Relaxed surfaces of Bi2OSe2 (P4/nmm)

Miller indices refer to the conventional cell with roughly a = 4.1 Å, c = 15.0 Å. A slab's termination, or an adsorbate's site, needn't be the most stable one. Unless it was free, the lattice is the bulk crystal's, which may come from another functional.

A (001) slab (4 Bi, 2 O and 4 Se atoms), relaxed in r2SCAN:
10
Lattice="3.9967 0 0 0 3.9967 0 0 0 25.903" pbc="T T F"
Se 0.999 0.999 6.89
Bi 2.998 2.998 7.565
Se 2.998 2.998 10.202
Bi 0.999 0.999 11.71
O 2.998 0.999 12.951
O 0.999 2.998 12.951
Bi 2.998 2.998 14.193
Se 0.999 0.999 15.701
Bi 0.999 0.999 18.338
Se 2.998 2.998 19.013

A (001) slab with CO added as an adsorbate (16 Bi, 1 C, 9 O and 16 Se atoms), relaxed in r2SCAN with the first 24 atoms held:
42
Lattice="7.9934 0 0 0 7.9934 0 0 0 25.903" pbc="T T F"
Se 0.999 0.999 5.64
Se 4.996 0.999 5.64
Se 0.999 4.996 5.64
Se 4.996 4.996 5.64
Bi 2.998 2.998 6.315
Bi 6.994 2.998 6.315
Bi 2.998 6.994 6.315
Bi 6.994 6.994 6.315
Se 2.998 2.998 8.952
Se 6.994 2.998 8.952
Se 2.998 6.994 8.952
Se 6.994 6.994 8.952
Bi 0.999 0.999 10.46
Bi 4.996 0.999 10.46
Bi 0.999 4.996 10.46
Bi 4.996 4.996 10.46
O 2.998 0.999 11.701
O 6.994 0.999 11.701
O 0.999 2.998 11.701
O 4.996 2.998 11.701
O 2.998 4.996 11.701
O 6.994 4.996 11.701
O 0.999 6.994 11.701
O 4.996 6.994 11.701
Bi 2.996 2.996 12.943
Bi 6.996 2.996 12.943
Bi 2.996 6.996 12.943
Bi 6.996 6.995 12.943
Se 1 0.998 14.46
Se 4.998 0.997 14.459
Se 1.001 4.994 14.459
Se 4.998 4.994 14.456
Bi 1.004 0.996 17.107
Bi 5 0.996 17.096
Bi 1.004 4.992 17.096
Bi 5 4.992 17.092
Se 3.004 2.997 17.783
Se 6.996 2.996 17.784
Se 3.003 6.989 17.784
Se 6.997 6.99 17.785
C 0.982 1.006 20.478
O 0.951 1.019 21.603

A (001) slab (16 Bi, 8 O and 16 Se atoms), relaxed in HSE06+D4 with the first 24 atoms held:
40
Lattice="7.9934 0 0 0 7.9934 0 0 0 25.903" pbc="T T F"
Se 0.999 0.999 5.64
Se 4.996 0.999 5.64
Se 0.999 4.996 5.64
Se 4.996 4.996 5.64
Bi 2.998 2.998 6.315
Bi 6.994 2.998 6.315
Bi 2.998 6.994 6.315
Bi 6.994 6.994 6.315
Se 2.998 2.998 8.952
Se 6.994 2.998 8.952
Se 2.998 6.994 8.952
Se 6.994 6.994 8.952
Bi 0.999 0.999 10.46
Bi 4.996 0.999 10.46
Bi 0.999 4.996 10.46
Bi 4.996 4.996 10.46
O 2.998 0.999 11.701
O 6.994 0.999 11.701
O 0.999 2.998 11.701
O 4.996 2.998 11.701
O 2.998 4.996 11.701
O 6.994 4.996 11.701
O 0.999 6.994 11.701
O 4.996 6.994 11.701
Bi 2.998 2.998 12.921
Bi 6.994 2.998 12.921
Bi 2.998 6.994 12.921
Bi 6.994 6.994 12.921
Se 0.999 0.999 14.36
Se 4.996 0.999 14.36
Se 0.999 4.996 14.36
Se 4.996 4.996 14.36
Bi 0.999 0.999 16.967
Bi 4.996 0.999 16.967
Bi 0.999 4.996 16.967
Bi 4.996 4.996 16.967
Se 2.998 2.998 17.606
Se 6.994 2.998 17.606
Se 2.998 6.994 17.606
Se 6.994 6.994 17.606

A (001) slab (4 Bi, 2 O and 4 Se atoms), relaxed in RPBE:
10
Lattice="3.9967 0 0 0 3.9967 0 0 0 25.9597" pbc="T T F"
Se 0.999 0.999 6.558
Bi 2.998 2.998 7.403
Se 2.998 2.998 10.091
Bi 0.999 0.999 11.693
O 2.998 0.999 12.98
O 0.999 2.998 12.98
Bi 2.998 2.998 14.267
Se 0.999 0.999 15.868
Bi 0.999 0.999 18.557
Se 2.998 2.998 19.402

A (001) slab with H added as an adsorbate (8 Bi, 1 H, 4 O and 8 Se atoms, net moment 0.1 μB), relaxed in RPBE with the first 14 atoms held:
21
Lattice="3.9967 3.9967 0 -3.9967 3.9967 0 0 0 25.9597" pbc="T T F"
Se 0.999 0.999 5.308
Se 0.999 4.996 5.308
Bi -0.999 2.998 6.153
Bi 2.998 2.998 6.153
Se -0.999 2.998 8.841
Se 2.998 2.998 8.841
Bi 0.999 0.999 10.443
Bi 0.999 4.996 10.443
O -0.999 0.999 11.73
O -2.998 2.998 11.73
O 0.999 2.998 11.73
O -0.999 4.996 11.73
Bi -0.999 2.998 13.017
Bi 2.998 2.998 13.017
Se 0.987 0.987 14.64
Se 1.005 4.998 14.607
Bi 1.194 1.199 17.306
Bi 1.035 5.037 17.291
Se -0.927 3.08 17.776
Se 3.35 3.385 19.057
H 3.737 3.841 20.437

A (001) slab with H added as an adsorbate (8 Bi, 1 H, 4 O and 8 Se atoms, net moment 1 μB), relaxed in RPBE with the first 14 atoms held:
21
Lattice="3.9967 3.9967 0 -3.9967 3.9967 0 0 0 25.9597" pbc="T T F"
Se 0.999 0.999 5.308
Se 0.999 4.996 5.308
Bi -0.999 2.998 6.153
Bi 2.998 2.998 6.153
Se -0.999 2.998 8.841
Se 2.998 2.998 8.841
Bi 0.999 0.999 10.443
Bi 0.999 4.996 10.443
O -0.999 0.999 11.73
O -2.998 2.998 11.73
O 0.999 2.998 11.73
O -0.999 4.996 11.73
Bi -0.999 2.998 13.017
Bi 2.998 2.998 13.017
Se 0.994 1 14.533
Se 0.995 4.996 14.644
Bi 0.97 4.996 17.309
Bi 0.964 1 17.557
Se -1.031 3 18.156
Se 2.969 2.999 18.157
H 0.978 1.01 19.436

A (001) slab (8 Bi, 4 O and 8 Se atoms), relaxed in RPBE with the first 14 atoms held:
20
Lattice="3.9967 3.9967 0 -3.9967 3.9967 0 0 0 25.9597" pbc="T T F"
Se 0.999 0.999 5.308
Se 0.999 4.996 5.308
Bi -0.999 2.998 6.153
Bi 2.998 2.998 6.153
Se -0.999 2.998 8.841
Se 2.998 2.998 8.841
Bi 0.999 0.999 10.443
Bi 0.999 4.996 10.443
O -0.999 0.999 11.73
O -2.998 2.998 11.73
O 0.999 2.998 11.73
O -0.999 4.996 11.73
Bi -0.999 2.998 13.017
Bi 2.998 2.998 13.017
Se -2.992 4.993 14.589
Se 1.006 4.993 14.592
Bi -2.975 5.008 17.269
Bi 1.019 5.006 17.27
Se -0.972 3.01 17.923
Se -0.971 7.008 17.895

A (001) slab (4 Bi, 2 O and 4 Se atoms), relaxed in r2SCAN+D4:
10
Lattice="4.0408 0 0 0 4.0408 0 0 0 26.1931" pbc="T T F"
Se 1.01 1.01 7.116
Bi 3.031 3.031 7.774
Se 3.031 3.031 10.404
Bi 1.01 1.01 11.875
O 3.031 1.01 13.097
O 1.01 3.031 13.097
Bi 3.031 3.031 14.318
Se 1.01 1.01 15.789
Bi 1.01 1.01 18.419
Se 3.031 3.031 19.077
